Relaxed crystal structures

CaCeN2 (I41/amd), relaxed in r2SCAN:
{"group": "I4_1/amd", "origin": 2, "cell": {"a": 4.967, "c": 10.132}, "sites": [["Ca", "4a", 0, 0.75, 0.125], ["Ce", "4b", 0, 0.25, 0.375], ["N", "8e", 0, 0.25, 0.1453]]}

CaCeN2 (R-3m), relaxed in r2SCAN:
{"group": "R-3m", "cell": {"a": 3.567, "c": 17.085}, "sites": [["Ce", "3a", 0, 0, 0], ["Ca", "3b", 0, 0, 0.5], ["N", "6c", 0, 0, 0.2594]]}

CaLaAs2 (P63/mmc), relaxed in r2SCAN:
{"group": "P6_3/mmc", "cell": {"a": 4.512, "c": 25.66}, "sites": [["Ca", "2a", 0, 0, 0], ["Ca", "2c", "1/3", "2/3", 0.25], ["La", "4f", "2/3", "1/3", 0.1257], ["As", "4f", "1/3", "2/3", 0.0681], ["As", "4e", 0, 0, 0.1997]]}

LaMgP2 (P21/c), relaxed in r2SCAN:
{"group": "P2_1/c", "cell": {"a": 10.169, "b": 4.376, "c": 8.618, "beta": 88.88}, "sites": [["La", "4e", 0.1817, 0.3638, 0.134], ["Mg", "4e", 0.4972, 0.2577, 0.3751], ["P", "4e", 0.6415, 0.2567, 0.1217], ["P", "4e", 0.0005, 0.3586, 0.3958]]}

CaCeP2 (I41/amd), relaxed in r2SCAN:
{"group": "I4_1/amd", "origin": 2, "cell": {"a": 5.79, "c": 11.733}, "sites": [["Ca", "4a", 0, 0.75, 0.125], ["Ce", "4b", 0, 0.25, 0.375], ["P", "8e", 0, 0.25, 0.1361]]}

CaCeAs2 (R-3m), relaxed in r2SCAN:
{"group": "R-3m", "cell": {"a": 4.246, "c": 20.437}, "sites": [["Ca", "3a", 0, 0, 0], ["Ce", "3b", 0, 0, 0.5], ["As", "6c", 0, 0, 0.2447]]}

BaCeN2 (R-3m), relaxed in r2SCAN:
{"group": "R-3m", "cell": {"a": 3.69, "c": 19.049}, "sites": [["Ce", "3a", 0, 0, 0], ["Ba", "3b", 0, 0, 0.5], ["N", "6c", 0, 0, 0.2694]]}

BaCeN2 (Cm), relaxed in r2SCAN:
{"group": "Cm", "cell": {"a": 6.396, "b": 3.686, "c": 6.715, "beta": 108.89}, "sites": [["Ce", "2a", 0, 0, 0], ["Ba", "2a", 0.4877, 0, 0.5002], ["N", "2a", 0.2793, 0, 0.8079], ["N", "2a", 0.7425, 0, 0.1916]]}

BaCeP2 (R-3m), relaxed in r2SCAN:
{"group": "R-3m", "cell": {"a": 4.295, "c": 21.84}, "sites": [["Ce", "3a", 0, 0, 0], ["Ba", "3b", 0, 0, 0.5], ["P", "6c", 0, 0, 0.2655]]}

CaAcSb2 (P63/mmc), relaxed in r2SCAN:
{"group": "P6_3/mmc", "cell": {"a": 4.887, "c": 28.011}, "sites": [["Ca", "2a", 0, 0, 0], ["Ca", "2c", "1/3", "2/3", 0.25], ["Ac", "4f", "2/3", "1/3", 0.1242], ["Sb", "4f", "1/3", "2/3", 0.0636], ["Sb", "4e", 0, 0, 0.1977]]}

RaCeN2 (Cm), relaxed in r2SCANh:
{"group": "Cm", "cell": {"a": 6.474, "b": 3.678, "c": 6.908, "beta": 109.69}, "sites": [["Ce", "2a", 0, 0, 0], ["Ra", "2a", 0.4897, 0, 0.505], ["N", "2a", 0.2839, 0, 0.8047], ["N", "2a", 0.7397, 0, 0.174]]}

BaCeN2 (P63/mmc), relaxed in r2SCAN:
{"group": "P6_3/mmc", "cell": {"a": 3.679, "c": 25.354}, "sites": [["Ba", "2a", 0, 0, 0], ["Ba", "2c", "1/3", "2/3", 0.25], ["Ce", "4f", "2/3", "1/3", 0.1256], ["N", "4f", "1/3", "2/3", 0.0773], ["N", "4e", 0, 0, 0.1736]]}
